Relaxed structures: I4/mmm K2MgH4(001) on Pm-3m BaSnO3(110)

3 cells of K2MgH4(001) on 2 of BaSnO3(110), with [010] along [001]; the film is strained by +3.4% and −2.5% in the plane and +0.0% along its normal. The learned potential PET-MAD placed the film on the substrate, for up to three pairs of terminations. DFT then relaxed up to 6 Å on each side of the interface, with the rest of the substrate held and the rest of the film rigid, and the same atoms of each slab alone.

The interface (14 Ba, 36 H, 18 K, 9 Mg, 42 O and 14 Sn atoms), relaxed in r2SCAN+rVV10:
133
Lattice="4.1233 0 0 0 11.6624 0 0 0 53.76" pbc="T T F"
O 2.063 4.471 7.056
O 2.063 10.302 7.056
Ba 0.001 5.684 8.064
Ba 0.001 11.515 8.064
O 0.001 2.621 8.208
O 0.001 8.452 8.208
Sn 2.063 2.974 8.305
Sn 2.063 8.805 8.305
O 2.062 1.304 9.504
O 2.062 7.136 9.504
O 2.058 4.23 9.876
O 2.058 10.061 9.876
O 4.123 0.017 11.135
Sn 2.061 5.826 11.139
O 4.123 5.848 11.135
Sn 2.061 11.657 11.139
Ba 4.121 2.889 11.186
Ba 4.121 8.72 11.186
O 2.062 1.458 12.608
O 2.062 4.373 12.608
O 2.062 7.289 12.608
O 2.062 10.205 12.608
Ba 0 0 14.066
O 0 2.916 14.066
Sn 2.062 2.916 14.066
Ba 0 5.831 14.066
O 0 8.747 14.066
Sn 2.062 8.747 14.066
O 2.062 1.458 15.524
O 2.062 4.373 15.524
O 2.062 7.289 15.524
O 2.062 10.205 15.524
O 0 0 16.982
Sn 2.062 0 16.982
Ba 0 2.916 16.982
O 0 5.831 16.982
Sn 2.062 5.831 16.982
Ba 0 8.747 16.982
O 2.062 1.458 18.439
O 2.062 4.373 18.439
O 2.062 7.289 18.439
O 2.062 10.205 18.439
Ba 0 0 19.897
O 0 2.916 19.897
Sn 2.062 2.916 19.897
Ba 0 5.831 19.897
O 0 8.747 19.897
Sn 2.062 8.747 19.897
O 2.062 1.458 21.355
O 2.062 4.373 21.355
O 2.062 7.289 21.355
O 2.062 10.205 21.355
O 0 0.028 22.802
Sn 2.062 0.001 22.835
Ba 0.001 2.883 22.785
O 0 5.844 22.818
Sn 2.062 5.827 22.823
Ba 0 8.736 22.769
O 2.062 4.249 24.105
O 2.062 10.067 24.073
O 2.063 1.316 24.466
O 2.063 7.115 24.46
Sn 2.063 8.795 25.614
O 0.002 2.672 25.75
Sn 2.064 2.983 25.652
O 0.002 8.511 25.669
Ba 0.004 5.723 25.931
Ba 0.004 11.54 26.029
O 2.065 10.246 26.904
O 2.066 4.432 26.959
H 0.023 0.159 29.142
H 0.028 7.508 29.206
K 2.087 2.109 29.417
K 2.089 9.645 29.366
K 2.085 5.584 29.451
H 0.024 3.84 29.567
H 0.028 9.67 31.171
H 2.088 11.632 31.249
Mg 0.027 7.687 31.29
H 2.089 7.704 31.29
Mg 0.026 11.643 31.262
H 0.027 1.886 31.413
Mg 0.026 3.832 31.477
H 2.088 3.825 31.493
H 0.027 5.778 31.45
K 2.089 9.672 33.228
K 2.088 1.841 33.319
K 2.089 5.819 33.328
H 0.027 7.79 33.296
H 0.027 11.551 33.275
H 0.026 3.821 33.438
H 2.09 1.893 36.069
K 0.029 3.837 36.119
H 2.09 5.781 36.069
K 0.029 7.725 36.119
H 2.09 9.668 36.069
K 0.029 11.612 36.119
H 0.029 1.893 38.069
Mg 2.09 1.893 38.069
H 2.09 3.837 38.069
H 0.029 5.781 38.069
Mg 2.09 5.781 38.069
H 2.09 7.725 38.069
H 0.029 9.668 38.069
Mg 2.09 9.668 38.069
H 2.09 11.612 38.069
K 0.029 3.837 40.019
K 0.029 7.725 40.019
K 0.029 11.612 40.019
H 2.09 1.893 40.069
H 2.09 5.781 40.069
H 2.09 9.668 40.069
K 2.085 1.891 42.83
H 0.025 3.836 42.762
K 2.085 5.778 42.83
H 0.025 7.723 42.762
K 2.085 9.666 42.83
H 0.025 11.611 42.762
H 0.03 1.892 44.732
H 2.087 3.837 44.745
H 0.03 5.779 44.732
H 2.087 7.724 44.745
H 0.03 9.667 44.732
H 2.087 11.612 44.745
Mg 0.025 3.835 44.754
Mg 0.025 7.722 44.754
Mg 0.025 11.609 44.754
K 2.087 1.888 46.69
H 0.021 3.832 46.732
K 2.087 5.776 46.69
H 0.021 7.719 46.732
K 2.087 9.663 46.69
H 0.021 11.607 46.732

The strained slab of I4/mmm K2MgH4(001) alone (36 H, 18 K and 9 Mg atoms), relaxed in r2SCAN+rVV10:
63
Lattice="4.1233 0 0 0 11.6624 0 0 0 30.72" pbc="T T F"
K 2.095 1.899 6.729
H 0.033 3.842 6.677
K 2.095 5.785 6.727
H 0.032 7.729 6.675
K 2.095 9.673 6.725
H 0.032 11.618 6.676
H 0.033 1.899 8.672
Mg 0.033 3.843 8.667
H 2.095 3.843 8.667
H 0.033 5.787 8.671
Mg 0.033 7.73 8.665
H 2.095 7.73 8.665
H 0.033 9.674 8.669
Mg 0.033 11.617 8.665
H 2.095 11.618 8.666
K 2.095 1.898 10.602
K 2.095 5.789 10.602
K 2.095 9.674 10.601
H 0.033 3.844 10.659
H 0.033 7.731 10.658
H 0.033 11.617 10.659
H 2.098 1.9 13.356
K 0.036 3.844 13.405
H 2.098 5.788 13.356
K 0.036 7.731 13.405
H 2.098 9.675 13.356
K 0.036 11.619 13.405
H 0.036 1.9 15.355
Mg 2.098 1.9 15.355
H 2.098 3.844 15.355
H 0.036 5.788 15.355
Mg 2.098 5.788 15.355
H 2.098 7.731 15.355
H 0.036 9.675 15.355
Mg 2.098 9.675 15.355
H 2.098 11.619 15.355
K 0.036 3.844 17.305
K 0.036 7.731 17.305
K 0.036 11.619 17.305
H 2.098 1.9 17.355
H 2.098 5.788 17.355
H 2.098 9.675 17.355
H 0.033 3.843 20.048
H 0.033 7.73 20.048
H 0.033 11.617 20.048
K 2.093 1.898 20.116
K 2.093 5.785 20.116
K 2.093 9.672 20.116
H 0.037 1.898 22.018
Mg 0.033 3.841 22.041
H 2.095 3.844 22.031
H 0.037 5.786 22.018
Mg 0.033 7.729 22.041
H 2.095 7.731 22.031
H 0.037 9.673 22.018
Mg 0.033 11.616 22.041
H 2.095 11.618 22.031
K 2.094 1.895 23.976
H 0.028 3.838 24.018
K 2.094 5.782 23.976
H 0.028 7.726 24.018
K 2.094 9.67 23.976
H 0.028 11.613 24.018
